Relaxed crystal structures

RuSi2 (C2/m), relaxed in r2SCAN:
{"group": "C2/m", "cell": {"a": 8.643, "b": 2.962, "c": 7.449, "beta": 118.87}, "sites": [["Ru", "4i", 0.1531, 0, 0.2012], ["Si", "4i", 0.3923, 0, 0.0992], ["Si", "4i", 0.1437, 0, 0.5312]]}

RuB2 (P63/mmc), relaxed in r2SCAN:
{"group": "P6_3/mmc", "cell": {"a": 2.912, "c": 14.546}, "sites": [["Ru", "2a", 0, 0, 0], ["Ru", "2c", "1/3", "2/3", 0.25], ["B", "4e", 0, 0, 0.151], ["B", "4f", "1/3", "2/3", 0.1008]]}

RuB2 (R-3m), relaxed in r2SCAN:
{"group": "R-3m", "cell": {"a": 2.909, "c": 32.72}, "sites": [["Ru", "3a", 0, 0, 0], ["Ru", "6c", 0, 0, 0.2219], ["B", "6c", 0, 0, 0.067], ["B", "6c", 0, 0, 0.1548], ["B", "6c", 0, 0, 0.2883]]}

Mg2Ru (P-62m), relaxed in r2SCAN:
{"group": "P-62m", "cell": {"a": 7.816, "c": 2.857}, "sites": [["Ru", "1b", 0, 0, 0.5], ["Ru", "2c", "1/3", "2/3", 0], ["Mg", "3f", 0.3003, 0, 0], ["Mg", "3g", 0.6339, 0, 0.5]]}

Mg2Ru (P-62m), relaxed in r2SCAN:
{"group": "P-62m", "cell": {"a": 7.868, "c": 2.729}, "sites": [["Ru", "3f", 0.3457, 0, 0], ["Mg", "1a", 0, 0, 0], ["Mg", "2d", "1/3", "2/3", 0.5], ["Mg", "3g", 0.6819, 0, 0.5]]}
